Relaxed structures: Pbcn Mo2C(010) on P4/ncc Sr3SiO5(110)

4 cells of Mo2C(010) on 1 of Sr3SiO5(110), with [100] along [1-10]; the film is strained by +3.6% and +3.4% in the plane and −3.5% along its normal. The learned potential PET-MAD placed the film on the substrate, for up to three pairs of terminations. DFT then relaxed up to 6 Å on each side of the interface, with the rest of the substrate held and the rest of the film rigid, and the same atoms of each slab alone.

The interface (32 C, 64 Mo, 80 O, 16 Si and 48 Sr atoms), relaxed in r2SCAN+rVV10:
240
Lattice="9.7616 0 0 0 10.7872 0 0 0 44.8" pbc="T T F"
O 6.823 2.917 6.893
O 7.824 8.396 6.882
Sr 7.28 5.255 7.068
Sr 7.367 10.729 7.061
Sr 4.749 2.405 7.393
Sr 0.114 7.836 7.391
O 9.662 4.803 7.714
O 4.971 10.264 7.694
O 9.488 0.909 7.91
O 5.175 6.287 7.896
O 3.806 4.108 8.924
O 1.08 9.508 8.937
Sr 7.974 2.668 9.133
Sr 6.672 8.075 9.096
Si 4.853 0.073 9.191
Si 4.896 5.316 9.161
Si 0.02 5.46 9.184
Si 9.753 10.717 9.173
O 6.092 1.139 9.326
Sr 1.767 2.731 9.271
O 8.55 6.54 9.278
Sr 3.108 8.113 9.271
O 3.524 0.998 9.43
O 1.353 6.383 9.411
O 6.298 4.517 9.512
O 8.35 9.922 9.522
O 9.683 4.288 10.318
O 4.945 9.66 10.294
O 0.391 0.925 10.422
O 4.489 6.309 10.409
Sr 4.915 2.737 10.984
Sr 9.722 8.127 10.983
Sr 2.449 0.073 11.637
O 2.43 2.983 11.61
Sr 7.368 5.364 11.613
Sr 2.429 5.469 11.635
O 7.244 7.842 11.647
O 2.448 8.368 11.609
Sr 7.269 10.756 11.612
O 7.398 2.451 11.656
Sr 0 2.697 12.247
Sr 4.881 8.09 12.247
O 4.632 0.995 12.784
O 5.129 4.399 12.784
O 0.248 6.388 12.784
O 9.513 9.792 12.784
O 1.274 0.995 13.809
O 8.488 4.399 13.809
O 3.607 6.388 13.809
O 6.154 9.792 13.809
Si 0 0 14.057
Si 4.881 0 14.057
Sr 3.071 2.697 14.057
Sr 6.69 2.697 14.057
Si 0 5.394 14.057
Si 4.881 5.394 14.057
Sr 1.81 8.09 14.057
Sr 7.952 8.09 14.057
O 8.488 0.995 14.305
O 1.274 4.399 14.305
O 6.154 6.388 14.305
O 3.607 9.792 14.305
O 5.129 0.995 15.33
O 4.632 4.399 15.33
O 9.513 6.388 15.33
O 0.248 9.792 15.33
Sr 0 2.697 15.867
Sr 4.881 8.09 15.867
Sr 7.321 0.075 16.497
O 2.44 2.415 16.497
O 7.321 2.979 16.497
Sr 2.44 5.318 16.497
Sr 7.321 5.469 16.497
O 2.44 7.809 16.497
O 7.321 8.372 16.497
Sr 2.44 10.712 16.497
Sr 4.881 2.697 17.128
Sr 0 8.09 17.128
O 9.513 0.995 17.664
O 0.248 4.399 17.664
O 5.129 6.388 17.664
O 4.632 9.792 17.664
O 6.154 0.995 18.689
O 3.607 4.399 18.689
O 8.488 6.388 18.689
O 1.274 9.792 18.689
Si 0 0 18.938
Si 4.881 0 18.938
Sr 1.81 2.697 18.938
Sr 7.952 2.697 18.938
Si 0 5.394 18.938
Si 4.881 5.394 18.938
Sr 3.071 8.09 18.938
Sr 6.69 8.09 18.938
O 3.607 0.995 19.186
O 6.154 4.399 19.186
O 1.274 6.388 19.186
O 8.488 9.792 19.186
O 0.248 0.995 20.211
O 9.513 4.399 20.211
O 4.632 6.388 20.211
O 5.129 9.792 20.211
Sr 4.957 2.656 20.68
Sr 9.686 8.077 20.787
Sr 2.515 0.07 21.328
O 7.291 2.457 21.326
O 2.518 2.857 21.308
Sr 2.459 5.338 21.306
O 2.342 8.365 21.311
Sr 7.298 5.32 21.405
O 7.353 7.863 21.392
Sr 7.325 10.744 21.518
Sr 9.722 2.675 21.989
Sr 4.909 8.078 21.991
O 5.126 4.411 22.35
O 4.895 1.04 22.712
O 9.727 6.516 22.946
O 9.493 9.574 23.123
O 3.487 6.275 23.44
O 1.323 0.865 23.453
O 1.226 4.258 23.632
O 8.387 4.299 23.619
Si 4.863 5.385 23.637
Sr 1.778 8.09 23.61
O 8.481 1.224 23.668
Sr 3.103 2.651 23.657
O 6.232 9.684 23.671
O 6.008 6.523 23.784
O 3.674 9.681 23.767
Sr 6.54 2.715 23.872
Si 9.691 5.213 23.927
Si 4.976 10.687 23.892
Si 9.675 0.176 23.955
Sr 7.915 7.938 24.021
O 4.679 4.328 24.843
O 4.898 0.659 25.334
O 0.037 5.602 25.526
O 0.065 0.047 25.591
Sr 9.548 2.721 25.594
Sr 4.843 8.104 25.559
Sr 2.533 5.201 25.682
Sr 2.474 10.776 25.703
O 2.127 2.458 25.936
O 2.407 7.692 25.885
C 8.379 3.923 27.643
C 8.328 9.254 27.609
Mo 9.569 0.035 27.739
Mo 9.581 5.535 27.71
C 3.675 9.523 27.674
Mo 4.912 0.354 27.821
Mo 2.428 2.549 27.831
C 3.677 4.169 27.842
Mo 2.392 7.911 27.806
Mo 7.188 2.333 28.049
Mo 7.163 7.7 28.047
Mo 4.935 5.754 28.076
Mo 0.083 8.485 29.042
Mo 7.12 10.338 29.037
C 8.577 1.245 29.069
C 3.63 1.373 29.071
Mo 0.09 3.086 29.051
Mo 7.208 4.926 29.117
Mo 2.223 5.052 29.085
C 8.583 6.653 29.093
C 3.548 6.818 29.143
Mo 4.869 8.569 29.122
Mo 2.284 10.416 29.058
Mo 4.904 3.127 29.155
C 1.165 4.02 30.618
C 6.066 4.03 30.649
C 1.17 9.426 30.598
C 6.061 9.442 30.623
Mo 9.675 0.43 30.654
Mo 4.743 0.457 30.687
Mo 2.432 2.211 30.691
Mo 7.409 2.213 30.687
Mo 4.714 5.836 30.724
Mo 9.664 5.821 30.679
Mo 2.425 7.644 30.712
Mo 7.397 7.619 30.698
Mo 9.671 3.092 32.038
Mo 2.432 4.972 32.039
Mo 9.665 8.501 32.033
Mo 2.424 10.353 32.041
Mo 7.278 10.35 32.047
C 1.153 1.325 32.102
C 6.064 1.338 32.078
Mo 4.827 3.104 32.067
Mo 7.277 4.957 32.061
C 1.152 6.726 32.106
C 6.059 6.745 32.078
Mo 4.83 8.519 32.06
Mo 4.859 0.386 33.599
Mo 9.739 0.386 33.599
Mo 2.365 2.287 33.6
Mo 7.246 2.287 33.6
C 3.611 4.034 33.565
C 8.491 4.034 33.565
Mo 4.859 5.78 33.599
Mo 9.739 5.78 33.599
Mo 2.365 7.681 33.6
Mo 7.246 7.681 33.6
C 3.611 9.427 33.565
C 8.491 9.427 33.565
C 3.61 1.334 34.985
C 8.49 1.334 34.985
Mo 4.867 3.107 34.991
Mo 9.748 3.107 34.991
Mo 2.352 4.955 34.989
Mo 7.233 4.955 34.989
C 3.61 6.728 34.985
C 8.49 6.728 34.985
Mo 4.867 8.501 34.991
Mo 9.748 8.501 34.991
Mo 2.352 10.348 34.989
Mo 7.233 10.348 34.989
Mo 4.724 0.395 36.531
Mo 9.605 0.395 36.531
Mo 2.495 2.275 36.532
Mo 7.376 2.275 36.532
C 1.168 4.032 36.547
C 6.049 4.032 36.547
Mo 4.724 5.789 36.531
Mo 9.605 5.789 36.531
Mo 2.495 7.669 36.532
Mo 7.376 7.669 36.532
C 1.168 9.425 36.547
C 6.049 9.425 36.547
Mo 4.782 2.907 37.671
Mo 9.663 2.907 37.671
Mo 2.437 5.151 37.672
Mo 7.318 5.151 37.672
Mo 4.782 8.301 37.671
Mo 9.663 8.301 37.671
Mo 2.437 10.544 37.672
Mo 7.318 10.544 37.672
C 1.175 1.335 37.957
C 6.056 1.335 37.957
C 1.175 6.729 37.957
C 6.056 6.729 37.957

The strained slab of Pbcn Mo2C(010) alone (32 C and 64 Mo atoms), relaxed in r2SCAN+rVV10:
96
Lattice="9.7616 0 0 0 10.7872 0 0 0 24" pbc="T T F"
C 3.609 4.012 6.871
C 8.489 4.012 6.871
C 3.609 9.406 6.871
C 8.489 9.406 6.871
Mo 0.014 0.196 7.136
Mo 4.895 0.196 7.136
Mo 2.322 2.435 7.136
Mo 7.203 2.435 7.136
Mo 0.014 5.59 7.136
Mo 4.895 5.59 7.136
Mo 2.322 7.829 7.136
Mo 7.203 7.829 7.136
C 3.609 1.316 8.245
C 8.489 1.316 8.245
Mo 0.063 3.076 8.248
Mo 4.944 3.076 8.248
Mo 2.273 4.949 8.248
Mo 7.154 4.949 8.248
C 3.609 6.709 8.245
C 8.489 6.709 8.245
Mo 0.063 8.47 8.248
Mo 4.944 8.47 8.248
Mo 2.273 10.342 8.248
Mo 7.154 10.342 8.248
Mo 4.742 0.436 9.84
Mo 9.623 0.436 9.84
Mo 2.475 2.196 9.84
Mo 7.356 2.196 9.84
C 1.168 4.013 9.793
C 6.049 4.013 9.793
Mo 4.742 5.829 9.84
Mo 9.623 5.829 9.84
Mo 2.475 7.59 9.84
Mo 7.356 7.59 9.84
C 1.168 9.406 9.793
C 6.049 9.406 9.793
C 1.169 1.316 11.249
C 6.05 1.316 11.249
Mo 4.814 3.086 11.226
Mo 9.695 3.086 11.226
Mo 2.402 4.939 11.225
Mo 7.283 4.939 11.225
C 1.169 6.71 11.249
C 6.05 6.71 11.249
Mo 4.814 8.48 11.226
Mo 9.695 8.48 11.226
Mo 2.403 10.332 11.225
Mo 7.283 10.332 11.225
C 3.608 4.013 12.732
C 8.489 4.013 12.732
C 3.608 9.406 12.732
C 8.489 9.406 12.732
Mo 4.856 0.365 12.765
Mo 9.737 0.365 12.765
Mo 2.363 2.266 12.766
Mo 7.244 2.266 12.766
Mo 4.856 5.759 12.765
Mo 9.737 5.759 12.765
Mo 2.363 7.66 12.766
Mo 7.244 7.66 12.766
C 3.607 1.313 14.151
C 8.488 1.313 14.151
Mo 4.865 3.086 14.158
Mo 9.746 3.086 14.158
Mo 2.35 4.934 14.155
Mo 7.23 4.934 14.155
C 3.607 6.707 14.151
C 8.488 6.707 14.151
Mo 4.865 8.48 14.158
Mo 9.746 8.48 14.158
Mo 2.35 10.327 14.155
Mo 7.23 10.327 14.155
Mo 4.721 0.374 15.697
Mo 9.602 0.374 15.697
Mo 2.493 2.254 15.698
Mo 7.374 2.254 15.698
C 1.166 4.011 15.714
C 6.047 4.011 15.714
Mo 4.721 5.768 15.697
Mo 9.602 5.768 15.697
Mo 2.493 7.648 15.698
Mo 7.374 7.648 15.698
C 1.166 9.404 15.714
C 6.047 9.404 15.714
Mo 4.78 2.886 16.838
Mo 9.661 2.886 16.838
Mo 2.435 5.13 16.839
Mo 7.316 5.13 16.839
Mo 4.78 8.28 16.838
Mo 9.661 8.28 16.838
Mo 2.435 10.523 16.839
Mo 7.316 10.523 16.839
C 1.173 1.315 17.124
C 6.053 1.315 17.124
C 1.173 6.708 17.124
C 6.053 6.708 17.124

The interface (32 C, 64 Mo, 80 O, 16 Si and 48 Sr atoms), relaxed in r2SCAN+rVV10:
240
Lattice="9.7616 0 0 0 10.7872 0 0 0 44.8" pbc="T T F"
O 6.823 2.917 6.843
O 7.824 8.396 6.833
Sr 7.28 5.255 7.019
Sr 7.367 10.729 7.011
Sr 4.749 2.405 7.343
Sr 0.114 7.836 7.341
O 4.971 10.264 7.645
O 9.662 4.803 7.665
O 5.175 6.287 7.846
O 9.488 0.909 7.86
O 3.806 4.108 8.874
O 1.08 9.508 8.888
Sr 6.672 8.075 9.047
Si 4.853 0.073 9.141
Sr 7.974 2.668 9.083
Si 4.896 5.316 9.112
Si 0.02 5.46 9.135
Si 9.753 10.717 9.124
Sr 1.767 2.731 9.221
O 8.55 6.54 9.229
Sr 3.108 8.113 9.222
O 6.092 1.139 9.276
O 3.524 0.998 9.381
O 1.353 6.383 9.362
O 6.298 4.517 9.463
O 8.35 9.922 9.472
O 4.945 9.66 10.244
O 9.683 4.288 10.268
O 0.391 0.925 10.372
O 4.489 6.309 10.359
Sr 4.915 2.737 10.935
Sr 9.722 8.127 10.933
Sr 2.449 0.073 11.587
O 7.398 2.451 11.606
O 2.43 2.983 11.561
Sr 7.368 5.364 11.563
Sr 2.429 5.469 11.586
O 7.244 7.842 11.598
O 2.448 8.368 11.559
Sr 7.269 10.756 11.562
Sr 0 2.697 12.198
Sr 4.881 8.09 12.198
O 4.632 0.995 12.734
O 5.129 4.399 12.734
O 0.248 6.388 12.734
O 9.513 9.792 12.734
O 1.274 0.995 13.759
O 8.488 4.399 13.759
O 3.607 6.388 13.759
O 6.154 9.792 13.759
Si 0 0 14.007
Si 4.881 0 14.007
Sr 3.071 2.697 14.007
Sr 6.69 2.697 14.007
Si 0 5.394 14.007
Si 4.881 5.394 14.007
Sr 1.81 8.09 14.007
Sr 7.952 8.09 14.007
O 8.488 0.995 14.256
O 1.274 4.399 14.256
O 6.154 6.388 14.256
O 3.607 9.792 14.256
O 5.129 0.995 15.281
O 4.632 4.399 15.281
O 9.513 6.388 15.281
O 0.248 9.792 15.281
Sr 0 2.697 15.817
Sr 4.881 8.09 15.817
Sr 7.321 0.075 16.448
O 2.44 2.415 16.448
O 7.321 2.979 16.448
Sr 2.44 5.318 16.448
Sr 7.321 5.469 16.448
O 2.44 7.809 16.448
O 7.321 8.372 16.448
Sr 2.44 10.712 16.448
Sr 4.881 2.697 17.078
Sr 0 8.09 17.078
O 9.513 0.995 17.615
O 0.248 4.399 17.615
O 5.129 6.388 17.615
O 4.632 9.792 17.615
O 6.154 0.995 18.64
O 3.607 4.399 18.64
O 8.488 6.388 18.64
O 1.274 9.792 18.64
Si 0 0 18.888
Si 4.881 0 18.888
Sr 1.81 2.697 18.888
Sr 7.952 2.697 18.888
Si 0 5.394 18.888
Si 4.881 5.394 18.888
Sr 3.071 8.09 18.888
Sr 6.69 8.09 18.888
O 3.607 0.995 19.137
O 6.154 4.399 19.137
O 1.274 6.388 19.137
O 8.488 9.792 19.137
O 0.248 0.995 20.162
O 9.513 4.399 20.162
O 4.632 6.388 20.162
O 5.129 9.792 20.162
Sr 4.95 2.676 20.692
Sr 9.691 8.056 20.669
O 7.32 2.462 21.322
O 2.505 2.92 21.286
Sr 2.453 5.417 21.263
O 7.342 7.807 21.325
O 2.353 8.264 21.274
Sr 2.401 10.768 21.281
Sr 7.328 5.308 21.386
Sr 7.322 10.755 21.366
Sr 9.733 2.679 21.975
Sr 4.906 8.056 21.951
O 9.448 9.842 22.315
O 5.202 4.42 22.389
O 0.016 6.461 22.846
O 4.906 1.138 22.855
O 1.352 0.87 23.445
O 3.503 6.243 23.434
Sr 3.099 2.672 23.616
Sr 1.789 8.028 23.635
O 3.636 9.673 23.61
O 6.218 9.7 23.581
Si 9.721 10.783 23.63
O 8.422 4.313 23.697
Si 4.909 5.409 23.662
O 8.581 1.15 23.804
O 1.222 4.239 23.816
O 6.04 6.573 23.808
Sr 8.028 8.083 23.797
Sr 6.61 2.71 23.925
Si 4.931 10.644 23.86
Si 9.71 5.267 23.964
O 0.164 9.683 24.796
O 4.708 4.363 24.882
O 4.799 0.302 25.445
O 0.054 5.877 25.491
Sr 5.045 8.2 25.536
Sr 9.642 2.709 25.561
Sr 2.298 10.527 25.694
Sr 2.618 5.154 25.764
O 2.359 2.281 25.929
O 2.712 7.807 25.968
Mo 5.234 0.504 27.549
C 6.149 3.971 27.689
Mo 0.132 5.881 27.708
C 6.128 9.512 27.688
Mo 2.207 2.348 27.81
C 1.139 4.116 27.78
Mo 2.196 7.766 27.805
C 1.155 9.5 27.85
Mo 7.049 2.234 27.953
Mo 5.267 5.787 27.991
Mo 7 7.709 28.098
Mo 0.206 0.476 28.18
C 3.725 1.36 28.97
C 8.614 6.721 29.12
C 3.589 6.757 29.088
Mo 4.849 3.115 29.236
Mo 9.699 3.15 29.218
Mo 7.356 4.989 29.216
Mo 4.747 8.521 29.169
Mo 2.518 10.444 29.232
C 8.434 1.401 29.282
Mo 2.348 5.06 29.266
Mo 9.76 8.495 29.286
Mo 7.214 10.406 29.295
Mo 4.891 0.482 30.621
Mo 9.674 0.452 30.743
Mo 2.475 2.287 30.697
Mo 7.268 2.342 30.745
C 3.623 4.075 30.684
C 8.532 4.074 30.733
Mo 4.783 5.838 30.672
Mo 9.739 5.833 30.701
Mo 2.448 7.687 30.735
Mo 7.356 7.691 30.706
C 3.674 9.481 30.707
C 8.502 9.461 30.73
Mo 0.023 3.144 32.137
Mo 4.842 3.155 32.15
Mo 2.4 5.001 32.142
Mo 7.268 5.006 32.147
Mo 4.888 8.537 32.123
Mo 2.403 10.383 32.122
C 1.216 1.374 32.171
C 6.046 1.37 32.189
C 1.191 6.764 32.194
C 6.066 6.762 32.155
Mo 9.757 8.537 32.151
Mo 7.277 10.396 32.177
Mo 4.85 0.435 33.633
Mo 9.73 0.435 33.633
Mo 2.416 2.324 33.636
Mo 7.296 2.324 33.636
C 1.191 4.076 33.626
C 6.072 4.076 33.626
Mo 4.85 5.828 33.633
Mo 9.73 5.828 33.633
Mo 2.416 7.718 33.636
Mo 7.296 7.718 33.636
C 1.191 9.47 33.626
C 6.072 9.47 33.626
C 3.632 1.375 35.07
C 8.512 1.375 35.07
Mo 4.866 3.138 35.117
Mo 9.746 3.138 35.117
Mo 2.397 5.008 35.12
Mo 7.278 5.008 35.12
C 3.632 6.769 35.07
C 8.512 6.769 35.07
Mo 4.866 8.532 35.117
Mo 9.746 8.532 35.117
Mo 2.397 10.402 35.12
Mo 7.278 10.402 35.12
Mo 4.855 0.413 36.497
Mo 9.736 0.413 36.497
Mo 2.414 2.331 36.502
Mo 7.294 2.331 36.502
Mo 4.855 5.807 36.497
Mo 9.736 5.807 36.497
Mo 2.414 7.725 36.502
Mo 7.294 7.725 36.502
C 3.632 4.071 36.626
C 8.513 4.071 36.626
C 3.632 9.464 36.626
C 8.513 9.464 36.626
Mo 0.25 3.146 37.826
Mo 5.131 3.146 37.826
Mo 2.126 4.995 37.825
Mo 7.007 4.995 37.825
Mo 0.25 8.539 37.826
Mo 5.131 8.539 37.826
Mo 2.126 10.388 37.825
Mo 7.007 10.388 37.825
C 1.19 1.375 37.997
C 6.071 1.375 37.997
C 1.19 6.769 37.997
C 6.071 6.769 37.997

The strained slab of Pbcn Mo2C(010) alone (32 C and 64 Mo atoms), relaxed in r2SCAN+rVV10:
96
Lattice="9.7616 0 0 0 10.7872 0 0 0 24" pbc="T T F"
C 1.189 4.087 6.836
C 6.07 4.085 6.837
C 1.189 9.48 6.837
C 6.07 9.478 6.836
Mo 0.288 0.472 7.017
Mo 5.171 0.471 7.019
Mo 2.088 2.307 7.017
Mo 6.97 2.306 7.018
Mo 0.288 5.865 7.018
Mo 5.17 5.864 7.018
Mo 2.087 7.7 7.019
Mo 6.97 7.699 7.017
C 3.628 1.389 8.207
C 8.51 1.389 8.208
C 3.629 6.783 8.207
C 8.51 6.783 8.208
Mo 4.855 3.123 8.369
Mo 9.736 3.123 8.369
Mo 2.404 5.048 8.369
Mo 7.285 5.048 8.369
Mo 4.856 8.516 8.37
Mo 9.735 8.517 8.369
Mo 2.402 10.442 8.37
Mo 7.286 10.441 8.368
Mo 4.836 0.457 9.772
Mo 9.718 0.456 9.773
Mo 2.422 2.321 9.773
Mo 7.303 2.321 9.773
C 3.629 4.086 9.811
C 8.511 4.086 9.811
Mo 9.718 5.85 9.772
Mo 4.837 5.851 9.772
Mo 2.423 7.715 9.773
Mo 7.303 7.715 9.773
C 3.63 9.48 9.81
C 8.51 9.479 9.811
C 1.19 1.389 11.271
C 6.071 1.389 11.27
Mo 4.859 3.152 11.251
Mo 9.74 3.152 11.251
Mo 2.4 5.018 11.252
Mo 7.281 5.018 11.252
C 1.19 6.783 11.27
C 6.071 6.783 11.271
Mo 4.859 8.546 11.251
Mo 9.74 8.546 11.251
Mo 2.4 10.412 11.252
Mo 7.281 10.412 11.252
Mo 4.846 0.445 12.725
Mo 9.727 0.445 12.725
Mo 2.412 2.334 12.728
Mo 7.293 2.334 12.728
C 1.188 4.087 12.718
C 6.068 4.087 12.718
Mo 4.846 5.838 12.725
Mo 9.727 5.838 12.725
Mo 2.412 7.728 12.728
Mo 7.293 7.728 12.728
C 1.188 9.48 12.718
C 6.068 9.48 12.718
C 3.628 1.386 14.162
C 8.509 1.386 14.162
Mo 4.862 3.148 14.209
Mo 9.743 3.148 14.209
Mo 2.393 5.018 14.212
Mo 7.274 5.018 14.212
C 3.628 6.779 14.162
C 8.509 6.779 14.162
Mo 4.862 8.542 14.209
Mo 9.743 8.542 14.209
Mo 2.393 10.412 14.212
Mo 7.274 10.412 14.212
Mo 4.851 0.423 15.589
Mo 9.732 0.423 15.589
Mo 2.41 2.342 15.594
Mo 7.291 2.342 15.594
Mo 4.851 5.817 15.589
Mo 9.732 5.817 15.589
Mo 2.41 7.735 15.594
Mo 7.291 7.735 15.594
C 3.628 4.081 15.718
C 8.509 4.081 15.718
C 3.628 9.475 15.718
C 8.509 9.475 15.718
Mo 0.246 3.156 16.918
Mo 5.127 3.156 16.918
Mo 2.123 5.005 16.917
Mo 7.003 5.005 16.917
Mo 0.246 8.549 16.918
Mo 5.127 8.549 16.918
Mo 2.123 10.398 16.917
Mo 7.003 10.398 16.917
C 1.186 1.385 17.089
C 6.067 1.385 17.089
C 1.186 6.779 17.089
C 6.067 6.779 17.089

The interface (32 C, 64 Mo, 80 O, 16 Si and 48 Sr atoms), relaxed in r2SCAN+rVV10:
240
Lattice="9.7616 0 0 0 10.7872 0 0 0 46.08" pbc="T T F"
Sr 5.077 8.151 6.821
O 7.12 8.698 7.211
O 7.098 2.834 7.352
Sr 7.771 0.193 7.502
Sr 7.636 5.139 7.658
Sr 4.956 2.614 7.991
O 5.276 6.203 8.226
O 4.321 9.67 8.421
O 0.051 0.911 8.527
O 0.006 4.439 8.56
O 6.069 0.807 9.201
O 3.73 4.256 9.397
Si 4.945 5.325 9.59
Si 4.733 10.724 9.61
Sr 1.747 2.79 9.749
Sr 6.831 8.172 9.737
Sr 8.052 2.581 9.797
O 8.455 6.396 9.797
Si 0.106 0.001 9.873
O 3.62 1.11 9.888
O 6.244 4.34 9.874
Si 9.751 5.402 9.867
Sr 2.94 8.051 9.891
O 1.29 9.719 10.056
O 8.436 10.006 10.063
O 1.313 6.277 10.181
O 4.702 6.388 10.806
O 5.005 9.794 10.931
O 0.271 1.13 11.059
O 9.517 4.33 11.096
Sr 4.853 2.706 11.548
Sr 9.745 8.091 11.527
Sr 2.423 0.048 12.148
Sr 7.34 5.355 12.124
O 7.274 2.366 12.151
O 2.456 3 12.17
O 7.282 7.873 12.203
Sr 7.285 10.704 12.238
Sr 2.447 5.46 12.256
O 2.506 8.277 12.257
Sr 0 2.697 12.821
Sr 4.881 8.09 12.821
O 4.632 0.995 13.357
O 5.129 4.399 13.357
O 0.248 6.388 13.357
O 9.513 9.792 13.357
O 1.274 0.995 14.382
O 8.488 4.399 14.382
O 3.607 6.388 14.382
O 6.154 9.792 14.382
Si 0 0 14.631
Si 4.881 0 14.631
Sr 3.071 2.697 14.631
Sr 6.69 2.697 14.631
Si 0 5.394 14.631
Si 4.881 5.394 14.631
Sr 1.81 8.09 14.631
Sr 7.952 8.09 14.631
O 8.488 0.995 14.879
O 1.274 4.399 14.879
O 6.154 6.388 14.879
O 3.607 9.792 14.879
O 5.129 0.995 15.904
O 4.632 4.399 15.904
O 9.513 6.388 15.904
O 0.248 9.792 15.904
Sr 0 2.697 16.44
Sr 4.881 8.09 16.44
Sr 7.321 0.075 17.071
O 2.44 2.415 17.071
O 7.321 2.979 17.071
Sr 2.44 5.318 17.071
Sr 7.321 5.469 17.071
O 2.44 7.809 17.071
O 7.321 8.372 17.071
Sr 2.44 10.712 17.071
Sr 4.881 2.697 17.702
Sr 0 8.09 17.702
O 9.513 0.995 18.238
O 0.248 4.399 18.238
O 5.129 6.388 18.238
O 4.632 9.792 18.238
O 6.154 0.995 19.263
O 3.607 4.399 19.263
O 8.488 6.388 19.263
O 1.274 9.792 19.263
Si 0 0 19.512
Si 4.881 0 19.512
Sr 1.81 2.697 19.512
Sr 7.952 2.697 19.512
Si 0 5.394 19.512
Si 4.881 5.394 19.512
Sr 3.071 8.09 19.512
Sr 6.69 8.09 19.512
O 3.607 0.995 19.76
O 6.154 4.399 19.76
O 1.274 6.388 19.76
O 8.488 9.792 19.76
O 0.248 0.995 20.785
O 9.513 4.399 20.785
O 4.632 6.388 20.785
O 5.129 9.792 20.785
Sr 4.884 2.693 21.28
Sr 0.003 8.075 21.318
Sr 2.464 5.438 21.87
O 7.4 7.866 21.922
O 2.386 8.346 21.924
Sr 7.332 10.741 21.906
Sr 2.489 0.092 21.957
O 7.32 2.445 22.005
O 2.429 2.993 21.96
Sr 7.279 5.301 22.012
Sr 9.761 2.717 22.626
Sr 4.849 8.098 22.63
O 4.665 1.048 23.043
O 5.027 4.282 23.078
O 0.329 6.189 23.085
O 9.524 9.79 23.377
O 6.232 9.927 23.994
O 1.419 1.039 24.071
O 3.488 6.264 24.127
O 6.113 6.424 24.112
Sr 1.829 8.097 24.24
Sr 3.158 2.745 24.345
O 8.511 4.352 24.303
Si 4.887 5.396 24.283
Sr 7.766 8.081 24.251
O 3.627 9.719 24.343
Si 4.88 10.775 24.284
Sr 6.617 2.623 24.414
Si 0.114 0.152 24.508
Si 0.01 5.378 24.471
O 8.7 1.262 24.743
O 1.231 4.377 24.984
O 9.595 6.597 25.547
O 4.825 0.963 25.589
O 4.753 4.471 25.613
O 0.54 10.119 25.864
Sr 9.638 2.855 26.435
Sr 2.812 5.466 26.6
Sr 2.866 10.656 26.593
Sr 9.655 8.275 27.123
O 2.176 2.343 27.192
O 2.313 7.926 27.177
Mo 2.557 2.665 28.985
C 8.675 4.159 28.966
C 3.826 4.293 29.044
Mo 2.615 8.086 29.035
C 3.866 9.713 29.043
C 8.597 9.589 29.107
Mo 0.106 0.37 29.315
Mo 5.127 0.526 29.329
Mo 7.393 2.611 29.33
Mo 0.141 5.743 29.328
Mo 5.122 5.902 29.333
Mo 7.322 7.982 29.41
C 3.727 1.592 30.388
Mo 0.294 3.259 30.37
Mo 5.047 3.317 30.416
Mo 7.328 5.127 30.421
Mo 2.465 5.199 30.375
C 3.748 6.979 30.413
Mo 0.278 8.659 30.442
Mo 5.066 8.719 30.441
Mo 2.468 10.592 30.373
C 8.67 1.532 30.469
C 8.671 6.901 30.478
Mo 7.305 10.574 30.454
C 1.36 4.23 31.931
C 1.375 9.635 31.94
Mo 0.064 0.637 32.016
Mo 4.883 0.675 32.02
Mo 2.633 2.446 32.004
Mo 7.55 2.459 32.03
C 6.214 4.243 31.956
Mo 0.061 6.034 32.023
Mo 4.899 6.054 32.019
Mo 2.635 7.832 32.013
C 6.21 9.646 31.986
Mo 7.559 7.845 32.056
C 1.358 1.538 33.417
C 6.232 1.556 33.41
Mo 0.107 3.301 33.367
Mo 4.992 3.313 33.383
Mo 2.609 5.15 33.372
Mo 7.461 5.162 33.388
C 1.36 6.923 33.426
C 6.231 6.939 33.416
Mo 0.107 8.695 33.377
Mo 4.994 8.702 33.393
Mo 2.608 10.555 33.375
Mo 7.454 10.562 33.402
Mo 0.163 0.593 34.931
Mo 5.044 0.593 34.931
Mo 2.551 2.494 34.932
Mo 7.432 2.494 34.932
C 3.796 4.241 34.897
C 8.677 4.241 34.897
Mo 0.163 5.987 34.931
Mo 5.044 5.987 34.931
Mo 2.551 7.888 34.932
Mo 7.432 7.888 34.932
C 3.796 9.635 34.897
C 8.677 9.635 34.897
C 3.795 1.542 36.317
C 8.676 1.542 36.317
Mo 0.172 3.315 36.323
Mo 5.053 3.315 36.323
Mo 2.538 5.162 36.321
Mo 7.418 5.162 36.321
C 3.795 6.935 36.317
C 8.676 6.935 36.317
Mo 0.172 8.708 36.323
Mo 5.053 8.708 36.323
Mo 2.538 10.555 36.321
Mo 7.418 10.555 36.321
Mo 0.029 0.603 37.863
Mo 4.91 0.603 37.863
Mo 2.681 2.482 37.864
Mo 7.562 2.482 37.864
C 1.354 4.239 37.879
C 6.235 4.239 37.879
Mo 0.029 5.996 37.863
Mo 4.91 5.996 37.863
Mo 2.681 7.876 37.864
Mo 7.562 7.876 37.864
C 1.354 9.632 37.879
C 6.235 9.632 37.879
Mo 0.087 3.114 39.003
Mo 4.968 3.114 39.003
Mo 2.623 5.358 39.004
Mo 7.504 5.358 39.004
Mo 0.087 8.508 39.003
Mo 4.968 8.508 39.003
Mo 2.623 10.752 39.004
Mo 7.504 10.752 39.004
C 1.361 1.543 39.289
C 6.241 1.543 39.289
C 1.361 6.936 39.289
C 6.241 6.936 39.289
